Relaxed structures from a DFT study of Cu on Zn's site at the coherent twin boundary on (111) in ZnTe (F-43m)

They can include metastable forms and reference structures, such as a clean host or a free molecule. Learned potentials proposed many of the starting structures, and made any amorphous part.

A guest at one site (CuTe120Zn119, charge -1), relaxed in r2SCAN:
240
Lattice="12.9704 -7.4884 0 0 14.9769 0 0 0 35.3345" pbc="T T T"
Zn 6.483 -3.743 -0.002
Zn 10.808 -3.743 -0.001
Zn 0.002 0.001 0.011
Zn 4.322 0.001 0.011
Zn 8.645 0.002 -0.002
Zn 2.162 3.742 0.011
Zn 6.488 3.745 0
Zn 10.812 3.746 -0.002
Zn 0.001 7.486 -0.002
Zn 4.324 7.486 -0.002
Zn 8.65 7.49 -0.002
Zn 2.163 11.231 0
Te 6.481 -3.741 2.636
Te 10.809 -3.744 2.634
Te 0.009 0.006 2.643
Te 4.314 0.006 2.644
Te 8.642 0.003 2.636
Te 2.162 3.734 2.643
Te 6.485 3.744 2.634
Te 10.813 3.748 2.636
Te 0 7.484 2.636
Te 4.323 7.484 2.636
Te 8.652 7.491 2.636
Te 2.162 11.234 2.634
Zn 8.646 -4.985 3.521
Zn 6.473 -1.24 3.528
Zn 10.803 -1.25 3.521
Zn 8.648 2.503 3.521
Zn 2.162 6.226 3.528
Zn 6.491 6.239 3.521
Zn 10.822 6.248 3.528
Zn 0.005 9.981 3.521
Zn 4.319 9.981 3.521
Zn 12.964 -4.988 3.575
Zn 4.33 2.501 3.574
Zn 2.162 13.722 3.574
Te 8.646 -4.99 6.161
Te 2.161 -1.18 6.184
Te 6.473 -1.24 6.166
Te 10.807 -1.248 6.161
Te 0.058 2.463 6.185
Te 4.265 2.463 6.184
Te 8.647 2.499 6.162
Te 2.162 6.227 6.167
Te 6.487 6.24 6.162
Te 10.822 6.249 6.167
Te 0.001 9.984 6.162
Te 4.322 9.985 6.162
Zn 10.849 -6.206 7.019
Zn 8.635 -2.488 7.033
Zn 12.962 -2.547 7.019
Zn 10.809 1.249 7.037
Zn 6.444 1.281 7.019
Zn 4.331 4.941 7.019
Zn 8.659 5 7.033
Zn 2.162 8.724 7.033
Zn 6.485 8.737 7.036
Zn 0.049 12.5 7.02
Zn 4.275 12.501 7.019
Cu 2.162 1.249 7.05
Te 2.162 1.249 9.639
Te 10.819 -6.234 9.694
Te 4.313 -2.489 9.694
Te 8.645 -2.495 9.698
Te 10.808 1.248 9.701
Te 6.474 1.254 9.694
Te 0 4.981 9.694
Te 4.323 4.981 9.694
Te 8.648 4.994 9.699
Te 2.161 8.735 9.698
Te 6.485 8.737 9.701
Te 0.01 12.488 9.695
Zn 8.658 -4.997 10.571
Zn 10.818 -1.255 10.571
Zn 2.162 -1.195 10.572
Zn 6.476 -1.243 10.564
Zn 0.046 2.47 10.572
Zn 4.278 2.47 10.572
Zn 8.636 2.492 10.571
Zn 2.162 6.231 10.564
Zn 6.476 6.234 10.571
Zn 10.817 6.246 10.565
Zn 0.001 9.996 10.571
Zn 4.322 9.997 10.571
Te 8.647 -4.991 13.229
Te 2.162 -1.248 13.234
Te 6.482 -1.246 13.225
Te 10.808 -1.249 13.229
Te 0 2.497 13.234
Te 4.324 2.497 13.234
Te 8.646 2.498 13.229
Te 2.162 6.237 13.226
Te 6.486 6.24 13.229
Te 10.812 6.242 13.226
Te 0.001 9.984 13.229
Te 4.322 9.984 13.229
Zn 6.484 -3.742 14.102
Zn 10.812 -3.746 14.107
Zn 0.004 0.002 14.108
Zn 4.32 0.002 14.108
Zn 8.644 0 14.102
Zn 2.161 3.74 14.108
Zn 6.482 3.743 14.107
Zn 10.809 3.747 14.102
Zn 0.001 7.486 14.102
Zn 4.322 7.487 14.102
Zn 8.649 7.488 14.102
Zn 2.161 11.237 14.107
Te 6.484 -3.744 16.76
Te 10.807 -3.744 16.764
Te -0.001 -0.001 16.766
Te 4.324 -0.001 16.766
Te 8.646 0 16.76
Te 2.162 3.745 16.766
Te 6.487 3.745 16.765
Te 10.809 3.744 16.761
Te 0 7.487 16.76
Te 4.323 7.487 16.761
Te 8.648 7.489 16.761
Te 2.161 11.231 16.765
Zn 10.808 -6.24 17.642
Zn 4.323 -2.497 17.642
Zn 8.645 -2.496 17.641
Zn 2.162 1.248 17.643
Zn 6.485 1.248 17.642
Zn 10.808 1.248 17.639
Zn -0.001 4.992 17.642
Zn 4.324 4.992 17.642
Zn 8.648 4.993 17.642
Zn 2.161 8.734 17.641
Zn 6.485 8.736 17.639
Zn 0 12.48 17.642
Te 10.808 -6.241 20.297
Te 4.323 -2.497 20.296
Te 8.646 -2.496 20.295
Te 2.162 1.248 20.297
Te 6.486 1.248 20.296
Te 10.809 1.247 20.294
Te 0 4.992 20.296
Te 4.324 4.992 20.296
Te 8.648 4.992 20.296
Te 2.162 8.735 20.296
Te 6.485 8.736 20.294
Te 0 12.48 20.297
Zn 8.646 -4.993 21.177
Zn 2.162 -1.249 21.178
Zn 6.485 -1.248 21.178
Zn 10.808 -1.248 21.177
Zn 0 2.496 21.178
Zn 4.324 2.496 21.178
Zn 8.648 2.496 21.177
Zn 2.162 6.239 21.178
Zn 6.486 6.24 21.177
Zn 10.809 6.24 21.179
Zn 0 9.983 21.177
Zn 4.323 9.983 21.177
Te 8.647 -4.993 23.827
Te 2.162 -1.249 23.828
Te 6.485 -1.249 23.828
Te 10.808 -1.249 23.827
Te 0 2.496 23.828
Te 4.324 2.496 23.828
Te 8.648 2.496 23.827
Te 2.162 6.239 23.828
Te 6.486 6.24 23.828
Te 10.809 6.24 23.828
Te 0 9.983 23.827
Te 4.324 9.983 23.827
Zn 6.485 -3.745 24.718
Zn 10.808 -3.745 24.718
Zn 0 -0.001 24.719
Zn 4.323 -0.001 24.718
Zn 8.647 -0.001 24.718
Zn 2.162 3.743 24.719
Zn 6.486 3.744 24.718
Zn 10.809 3.743 24.719
Zn 0 7.487 24.719
Zn 4.324 7.487 24.719
Zn 8.647 7.488 24.719
Zn 2.162 11.231 24.718
Te 6.486 -3.745 27.374
Te 10.809 -3.745 27.375
Te 0.001 0 27.375
Te 4.324 0 27.374
Te 8.648 0 27.375
Te 2.162 3.743 27.375
Te 6.486 3.744 27.375
Te 10.809 3.744 27.375
Te 0.001 7.488 27.375
Te 4.324 7.488 27.375
Te 8.648 7.488 27.375
Te 2.162 11.232 27.375
Zn 8.648 -4.993 28.268
Zn 2.163 -1.249 28.268
Zn 6.486 -1.248 28.267
Zn 10.809 -1.249 28.268
Zn 0.001 2.496 28.268
Zn 4.324 2.496 28.268
Zn 8.648 2.496 28.268
Zn 2.163 6.24 28.267
Zn 6.486 6.24 28.268
Zn 10.81 6.24 28.267
Zn 0.001 9.984 28.268
Zn 4.324 9.984 28.268
Te 8.648 -4.993 30.909
Te 2.163 -1.248 30.909
Te 6.485 -1.248 30.908
Te 10.81 -1.248 30.909
Te 0.001 2.496 30.909
Te 4.324 2.495 30.909
Te 8.648 2.496 30.909
Te 2.163 6.239 30.908
Te 6.486 6.24 30.909
Te 10.81 6.24 30.908
Te 0.001 9.984 30.909
Te 4.324 9.984 30.909
Zn 10.81 -6.241 31.802
Zn 4.324 -2.496 31.801
Zn 8.647 -2.496 31.799
Zn 2.163 1.248 31.804
Zn 6.485 1.248 31.801
Zn 10.81 1.248 31.801
Zn 0.001 4.992 31.802
Zn 4.324 4.991 31.802
Zn 8.649 4.993 31.8
Zn 2.163 8.735 31.8
Zn 6.486 8.736 31.801
Zn 0.001 12.481 31.802
Te 10.812 -6.24 34.441
Te 4.323 -2.494 34.44
Te 8.646 -2.495 34.439
Te 2.162 1.248 34.442
Te 6.483 1.248 34.44
Te 10.809 1.248 34.441
Te 0.002 4.99 34.441
Te 4.323 4.99 34.441
Te 8.649 4.993 34.439
Te 2.162 8.735 34.439
Te 6.486 8.736 34.441
Te 0.002 12.483 34.441

A guest at one site (CuTe120Zn119, charge -1), relaxed in r2SCAN:
240
Lattice="12.9704 -7.4884 0 0 14.9769 0 0 0 35.3345" pbc="T T T"
Zn 0 0 -0.003
Zn 4.323 0.001 0
Zn 8.646 0 -0.003
Zn 2.162 3.744 0
Zn 6.485 3.744 0
Zn 4.324 7.488 -0.003
Te 6.485 -3.744 2.635
Te 10.809 -3.744 2.635
Te 0.001 0.001 2.636
Te 4.323 0.003 2.638
Te 8.645 0.001 2.636
Te 2.164 3.743 2.638
Te 6.482 3.743 2.638
Te 10.808 3.744 2.635
Te 0 7.488 2.635
Te 4.323 7.487 2.636
Te 8.647 7.488 2.635
Te 2.162 11.233 2.635
Zn 8.647 -4.992 3.525
Zn 2.164 -1.247 3.532
Zn 6.483 -1.247 3.532
Zn 10.808 -1.247 3.527
Zn 0.002 2.498 3.532
Zn 8.645 2.498 3.532
Zn 2.161 6.238 3.532
Zn 6.486 6.238 3.532
Zn 10.809 6.241 3.528
Zn 0 9.985 3.526
Zn 4.323 9.983 3.527
Zn 4.323 2.496 3.553
Te 8.647 -4.992 6.163
Te 2.162 -1.243 6.167
Te 6.484 -1.243 6.167
Te 10.809 -1.249 6.165
Te 0.004 2.494 6.167
Te 4.323 2.496 6.179
Te 8.642 2.494 6.167
Te 2.165 6.237 6.167
Te 6.481 6.237 6.167
Te 10.808 6.24 6.165
Te 0 9.985 6.163
Te 4.323 9.985 6.165
Zn 10.812 -6.238 7.057
Zn 4.324 -2.493 7.063
Zn 8.643 -2.494 7.057
Zn 2.162 1.248 7.109
Zn 6.485 1.248 7.108
Zn 10.805 1.25 7.057
Zn 0.003 4.991 7.063
Zn 4.323 4.993 7.108
Zn 8.644 4.991 7.063
Zn 2.162 8.733 7.057
Zn 6.486 8.732 7.057
Zn 0.003 12.483 7.057
Te 4.323 -2.481 9.711
Te 8.648 -2.496 9.707
Te 10.809 1.246 9.707
Te 2.22 1.282 9.729
Te 6.427 1.282 9.729
Te 4.324 4.924 9.729
Te 0.013 4.985 9.711
Te 8.634 4.985 9.711
Te 12.968 4.993 9.707
Te 2.163 8.737 9.707
Te 6.484 8.738 9.707
Te 10.808 8.735 9.707
Zn 8.647 -4.992 10.581
Zn 10.821 -1.256 10.577
Zn 2.152 -1.197 10.564
Zn 6.493 -1.196 10.564
Zn 0.041 2.463 10.564
Cu 4.324 2.495 10.598
Zn 8.606 2.463 10.564
Zn 2.211 6.221 10.564
Zn 6.436 6.222 10.564
Zn 10.796 6.233 10.577
Zn 0 9.984 10.581
Zn 4.323 9.999 10.577
Te 8.647 -4.992 13.233
Te 2.17 -1.241 13.226
Te 6.477 -1.241 13.226
Te 10.808 -1.248 13.231
Te 0.01 2.499 13.226
Te 4.324 2.496 13.17
Te 8.637 2.499 13.226
Te 2.164 6.229 13.226
Te 6.483 6.229 13.226
Te 10.809 6.241 13.231
Te 0 9.985 13.233
Te 4.323 9.984 13.231
Zn 6.484 -3.732 14.098
Zn 10.82 -3.75 14.098
Zn 0.008 0.004 14.096
Zn 8.639 0.004 14.096
Zn 4.323 0.053 14.097
Zn 2.207 3.717 14.096
Zn 6.44 3.717 14.097
Zn 10.797 3.739 14.098
Zn 0.01 7.481 14.097
Zn 4.324 7.479 14.096
Zn 8.636 7.481 14.098
Zn 2.163 11.245 14.098
Te 6.484 -3.744 16.759
Te 10.809 -3.744 16.759
Te 0.002 0.001 16.758
Te 4.323 -0.001 16.762
Te 8.645 0.001 16.758
Te 2.161 3.745 16.762
Te 6.486 3.744 16.762
Te 10.808 3.745 16.759
Te 0 7.487 16.758
Te 4.324 7.486 16.758
Te 8.647 7.487 16.759
Te 2.163 11.233 16.759
Zn 10.81 -6.241 17.633
Zn 4.323 -2.492 17.637
Zn 8.646 -2.495 17.633
Zn 10.807 1.248 17.633
Zn 2.166 1.25 17.637
Zn 6.481 1.25 17.637
Zn 0.003 4.99 17.637
Zn 4.323 4.987 17.637
Zn 8.644 4.99 17.637
Zn 2.163 8.735 17.633
Zn 6.484 8.735 17.633
Zn 0 12.482 17.633
Te 10.809 -6.24 20.291
Te 8.647 -2.496 20.291
Te 2.161 1.248 20.295
Te 6.486 1.248 20.295
Te 10.808 1.248 20.291
Te -0.001 4.993 20.294
Te 4.324 4.993 20.295
Te 8.649 4.993 20.295
Te 2.162 8.736 20.291
Te 6.485 8.736 20.291
Te 0.001 12.481 20.291
Te 4.324 12.479 20.295
Zn 8.647 -4.992 21.17
Zn 2.162 -1.248 21.172
Zn 6.485 -1.248 21.172
Zn 10.808 -1.248 21.172
Zn 0 2.496 21.172
Zn 4.324 2.496 21.172
Zn 8.647 2.496 21.172
Zn 2.162 6.24 21.172
Zn 6.486 6.24 21.172
Zn 10.81 6.241 21.172
Zn 0 9.984 21.17
Zn 4.323 9.983 21.172
Te 8.647 -4.992 23.824
Te 2.162 -1.249 23.826
Te 6.485 -1.249 23.826
Te 10.808 -1.248 23.825
Te 0 2.496 23.826
Te 4.324 2.496 23.826
Te 8.648 2.496 23.826
Te 2.162 6.24 23.826
Te 6.486 6.24 23.826
Te 10.81 6.241 23.826
Te 0 9.984 23.824
Te 4.324 9.984 23.826
Zn 6.485 -3.745 24.713
Zn 10.808 -3.744 24.713
Zn 0.001 0 24.713
Zn 4.324 0 24.713
Zn 8.647 0 24.713
Zn 2.162 3.744 24.713
Zn 6.486 3.744 24.713
Zn 10.809 3.744 24.713
Zn 0 7.488 24.712
Zn 4.324 7.488 24.713
Zn 8.647 7.489 24.713
Zn 2.162 11.232 24.713
Te 6.486 -3.744 27.373
Te 10.809 -3.744 27.373
Te 0 0 27.373
Te 4.324 0 27.373
Te 8.647 0 27.373
Te 2.162 3.744 27.373
Te 6.485 3.744 27.373
Te 10.809 3.744 27.373
Te 0 7.489 27.373
Te 4.324 7.488 27.373
Te 8.647 7.489 27.373
Te 2.162 11.232 27.373
Zn 8.647 -4.992 28.263
Zn 2.162 -1.248 28.263
Zn 6.485 -1.248 28.263
Zn 10.809 -1.248 28.263
Zn 0 2.496 28.263
Zn 4.324 2.496 28.263
Zn 8.647 2.496 28.263
Zn 2.162 6.24 28.263
Zn 6.486 6.24 28.263
Zn 10.809 6.24 28.263
Zn 0 9.985 28.263
Zn 4.324 9.985 28.263
Te 8.647 -4.992 30.907
Te 2.162 -1.248 30.907
Te 6.485 -1.248 30.907
Te 10.809 -1.248 30.907
Te 0 2.496 30.907
Te 4.324 2.496 30.908
Te 8.647 2.496 30.907
Te 2.162 6.24 30.907
Te 6.485 6.24 30.907
Te 10.809 6.24 30.907
Te 0 9.985 30.907
Te 4.324 9.985 30.907
Zn 10.809 -6.24 31.796
Zn 4.324 -2.496 31.796
Zn 8.647 -2.496 31.796
Zn 2.162 1.248 31.797
Zn 6.485 1.248 31.797
Zn 10.809 1.248 31.796
Zn 0 4.992 31.796
Zn 4.324 4.992 31.797
Zn 8.647 4.992 31.796
Zn 2.162 8.736 31.796
Zn 6.485 8.736 31.796
Zn 0 12.481 31.796
Te 10.809 -6.24 34.439
Te 4.323 -2.495 34.439
Te 8.647 -2.496 34.439
Te 2.162 1.248 34.44
Te 6.485 1.248 34.439
Te 10.808 1.248 34.438
Te 0.001 4.992 34.439
Te 4.323 4.992 34.439
Te 8.646 4.992 34.439
Te 2.162 8.736 34.439
Te 6.485 8.736 34.439
Te 0 12.481 34.439
Zn 6.485 -3.744 35.33
Zn 10.809 -3.744 35.33
Zn 10.809 3.745 35.33
Zn 0 7.488 35.33
Zn 8.647 7.488 35.33
Zn 2.162 11.233 35.33

A guest at one site (CuTe120Zn119, charge -1), relaxed in r2SCAN:
240
Lattice="12.9704 -7.4884 0 0 14.9769 0 0 0 35.3345" pbc="T T T"
Zn 0.013 0.007 -0.003
Zn 4.324 -0.007 0.044
Zn 8.635 0.007 -0.003
Zn 2.156 3.747 0.044
Zn 6.492 3.748 0.044
Zn 4.324 7.474 -0.003
Te 10.809 -3.742 2.632
Te 0.013 0.007 2.637
Te 8.634 0.008 2.637
Te 12.968 -0.001 2.632
Te 10.809 3.746 2.632
Te 4.324 7.473 2.637
Te 8.649 7.487 2.632
Te 2.164 11.231 2.632
Te 6.484 11.232 2.632
Te 4.323 0.067 2.655
Te 2.22 3.71 2.655
Te 6.427 3.71 2.655
Zn 8.647 -4.992 3.5
Zn 2.21 -1.229 3.485
Zn 6.437 -1.229 3.485
Zn 10.796 -1.241 3.498
Zn 0.041 2.529 3.485
Cu 4.324 2.496 3.511
Zn 8.607 2.529 3.485
Zn 2.154 6.189 3.485
Zn 6.493 6.189 3.484
Zn 10.821 6.247 3.498
Zn 0.001 9.984 3.501
Zn 4.324 9.97 3.498
Te 2.164 -1.238 6.148
Te 6.483 -1.238 6.148
Te 0.01 2.493 6.148
Te 4.323 2.496 6.088
Te 8.637 2.493 6.148
Te 2.169 6.233 6.148
Te 6.478 6.233 6.148
Te 8.647 -4.993 6.154
Te 10.809 -1.248 6.154
Te 10.808 6.24 6.154
Te 0 9.984 6.155
Te 4.324 9.985 6.154
Zn 10.819 -6.235 7.025
Zn 4.324 -2.487 7.024
Zn 8.637 -2.49 7.025
Zn 2.208 1.275 7.023
Zn 6.439 1.275 7.023
Zn 10.798 1.253 7.025
Zn 4.324 4.939 7.023
Zn 0.008 4.987 7.024
Zn 8.639 4.987 7.024
Zn 2.163 8.724 7.025
Zn 6.485 8.724 7.026
Zn 0.01 12.487 7.026
Te 10.81 -6.24 9.696
Te 4.323 -2.496 9.696
Te 8.645 -2.496 9.696
Te 2.162 1.249 9.7
Te 6.484 1.249 9.699
Te 10.807 1.249 9.696
Te 0 4.992 9.696
Te 4.323 4.991 9.699
Te 8.646 4.992 9.696
Te 2.161 8.735 9.696
Te 6.485 8.735 9.696
Te 0.001 12.481 9.696
Zn 8.646 -4.992 10.575
Zn 2.162 -1.244 10.577
Zn 6.484 -1.244 10.577
Zn 10.809 -1.249 10.574
Zn 0.004 2.495 10.577
Zn 4.323 2.496 10.579
Zn 8.642 2.495 10.577
Zn 2.164 6.237 10.577
Zn 6.481 6.237 10.577
Zn 10.807 6.24 10.575
Zn 0 9.984 10.575
Zn 4.323 9.985 10.574
Te 8.647 -4.992 13.231
Te 2.162 -1.249 13.233
Te 6.484 -1.249 13.233
Te 10.807 -1.248 13.231
Te -0.001 2.497 13.233
Te 4.323 2.496 13.236
Te 8.647 2.497 13.233
Te 2.16 6.24 13.233
Te 6.486 6.24 13.233
Te 10.809 6.241 13.231
Te 0 9.985 13.231
Te 4.323 9.984 13.231
Zn 6.484 -3.745 14.111
Zn 10.808 -3.744 14.111
Zn 0.001 0.001 14.11
Zn 4.323 0 14.112
Zn 8.646 0.001 14.11
Zn 2.162 3.744 14.112
Zn 6.484 3.744 14.112
Zn 10.809 3.745 14.111
Zn -0.001 7.488 14.111
Zn 4.323 7.487 14.11
Zn 8.647 7.488 14.111
Zn 2.162 11.232 14.111
Te 6.485 -3.745 16.765
Te 10.808 -3.744 16.765
Te 0 0 16.765
Te 4.323 0 16.767
Te 8.647 0 16.765
Te 2.161 3.745 16.767
Te 6.485 3.745 16.767
Te 10.809 3.745 16.765
Te -0.001 7.489 16.765
Te 4.323 7.488 16.765
Te 8.647 7.489 16.765
Te 2.162 11.232 16.765
Zn 10.809 -6.24 17.647
Zn 4.323 -2.497 17.648
Zn 8.646 -2.496 17.647
Zn 2.161 1.248 17.648
Zn 6.485 1.248 17.648
Zn 10.808 1.249 17.647
Zn -0.001 4.993 17.648
Zn 4.323 4.992 17.648
Zn 8.647 4.993 17.648
Zn 2.161 8.736 17.647
Zn 6.485 8.736 17.647
Zn 0 12.481 17.647
Te 10.809 -6.24 20.298
Te 4.323 -2.496 20.298
Te 8.647 -2.496 20.298
Te 2.162 1.248 20.298
Te 6.485 1.248 20.298
Te 10.809 1.248 20.298
Te 0 4.993 20.298
Te 4.323 4.993 20.298
Te 8.647 4.993 20.298
Te 2.162 8.737 20.298
Te 6.485 8.737 20.298
Te 0 12.481 20.298
Zn 8.647 -4.992 21.183
Zn 2.162 -1.248 21.184
Zn 6.485 -1.248 21.183
Zn 10.808 -1.248 21.183
Zn 0 2.497 21.183
Zn 4.323 2.496 21.184
Zn 8.647 2.497 21.183
Zn 2.161 6.24 21.183
Zn 6.485 6.241 21.183
Zn 10.809 6.241 21.183
Zn 0 9.985 21.183
Zn 4.323 9.984 21.183
Te 8.647 -4.992 23.829
Te 2.162 -1.248 23.83
Te 6.485 -1.248 23.829
Te 10.809 -1.248 23.83
Te 0 2.497 23.83
Te 4.324 2.496 23.83
Te 8.647 2.497 23.83
Te 2.162 6.24 23.83
Te 6.486 6.24 23.83
Te 10.809 6.241 23.83
Te 0 9.985 23.829
Te 4.324 9.985 23.83
Zn 6.485 -3.744 24.724
Zn 10.809 -3.744 24.724
Zn 0.001 0 24.723
Zn 4.324 0 24.724
Zn 8.647 0 24.723
Zn 2.162 3.744 24.724
Zn 6.485 3.744 24.724
Zn 10.809 3.744 24.724
Zn 0 7.489 24.724
Zn 4.324 7.488 24.723
Zn 8.647 7.489 24.724
Zn 2.162 11.233 24.724
Te 6.486 -3.744 27.376
Te 10.81 -3.744 27.376
Te 0.002 0.001 27.376
Te 4.324 0.001 27.376
Te 8.647 0.001 27.375
Te 2.163 3.744 27.376
Te 6.485 3.744 27.376
Te 10.809 3.744 27.376
Te 0.001 7.488 27.376
Te 4.324 7.488 27.376
Te 8.648 7.488 27.376
Te 2.163 11.233 27.376
Zn 8.648 -4.992 28.272
Zn 2.163 -1.248 28.273
Zn 6.486 -1.247 28.273
Zn 10.809 -1.247 28.271
Zn 0.001 2.496 28.273
Zn 4.324 2.496 28.276
Zn 8.647 2.496 28.273
Zn 2.163 6.24 28.273
Zn 6.486 6.24 28.273
Zn 10.81 6.241 28.271
Zn 0.001 9.985 28.272
Zn 4.324 9.984 28.271
Te 8.648 -4.992 30.91
Te 2.164 -1.246 30.911
Te 6.484 -1.246 30.91
Te 10.808 -1.247 30.909
Te 0.003 2.496 30.91
Te 4.324 2.496 30.912
Te 8.645 2.496 30.911
Te 2.163 6.238 30.91
Te 6.485 6.238 30.911
Te 10.811 6.241 30.909
Te 0.001 9.985 30.911
Te 4.324 9.983 30.909
Zn 10.812 -6.239 31.802
Zn 8.645 -2.495 31.802
Zn 2.164 1.249 31.815
Zn 6.484 1.249 31.816
Zn 10.807 1.249 31.802
Zn -0.001 4.993 31.804
Zn 4.324 4.99 31.815
Zn 8.65 4.993 31.804
Zn 2.163 8.734 31.802
Zn 6.486 8.734 31.802
Zn 0.003 12.482 31.802
Zn 4.324 12.479 31.804
Te 10.814 -6.238 34.44
Te 4.324 -2.496 34.438
Te 8.643 -2.494 34.44
Te 2.172 1.253 34.448
Te 6.477 1.253 34.448
Te 10.805 1.25 34.44
Te 0.001 4.992 34.438
Te 4.324 4.982 34.448
Te 8.647 4.992 34.438
Te 2.163 8.731 34.44
Te 6.486 8.731 34.44
Te 0.005 12.483 34.44
Zn 10.809 -3.738 35.326
Zn 12.965 -0.003 35.326
Zn 10.81 3.75 35.326
Zn 8.654 7.486 35.326
Zn 2.168 11.228 35.326
Zn 6.481 11.229 35.326
